Relaxed surfaces of SSc4C2Br (P-6m2)

Miller indices refer to the conventional cell with roughly a = 3.5 Å, c = 12.5 Å. A slab's termination, or an adsorbate's site, needn't be the most stable one. Unless it was free, the lattice is the bulk crystal's, which may come from another functional.

A (11-22) slab (7 Br, 14 C, 7 S and 28 Sc atoms), relaxed in r2SCAN:
56
Lattice="5.9967 0 0 0 12.9402 0 0 0 27.0924" pbc="T T F"
Sc 1.279 7.664 7.549
C 3.029 8.593 8.022
Br 2.061 5.148 8.076
S 0.632 11.654 8.201
Sc 4.867 9.813 8.306
Sc 4.873 0.249 9.248
Sc 3.983 7.08 9.187
C 0.021 8.193 9.298
C 3.033 1.446 9.646
Sc 1.292 2.539 9.693
Sc 1.956 9.443 9.782
Br 5.071 4.647 10.02
S 3.905 11.099 10.231
Sc 1.961 12.765 10.705
Sc 0.986 6.661 10.759
C 0.039 1.119 10.945
C 2.98 7.703 11.074
Sc 4.03 2.119 11.393
Sc 4.976 8.926 11.479
Br 2.036 4.174 11.816
S 0.949 10.635 11.871
Sc 4.008 6.2 12.411
Sc 4.981 12.299 12.435
C 2.995 0.611 12.737
C 0.001 7.236 12.712
Sc 1.02 1.632 13.009
Sc 1.987 8.47 13.062
Br 5.048 3.691 13.546
S 3.966 10.161 13.546
Sc 1.987 11.853 14.03
Sc 1.02 5.75 14.083
C 0.001 0.147 14.38
C 2.995 6.772 14.356
Sc 4.008 1.183 14.681
Sc 4.981 8.023 14.658
S 0.949 9.687 15.221
Br 2.036 3.208 15.277
Sc 4.976 11.397 15.613
Sc 4.03 5.263 15.699
C 2.98 12.62 16.018
C 0.039 6.264 16.147
Sc 0.986 0.721 16.333
Sc 1.961 7.558 16.388
S 3.905 9.224 16.861
Br 5.071 2.735 17.072
Sc 1.956 10.879 17.31
Sc 1.292 4.843 17.4
C 3.033 5.936 17.446
Sc 4.873 7.133 17.845
C 0.021 12.13 17.795
Sc 3.983 0.302 17.905
Sc 4.867 10.51 18.786
S 0.632 8.668 18.892
Br 2.061 2.235 19.016
C 3.029 11.73 19.07
Sc 1.279 12.658 19.543
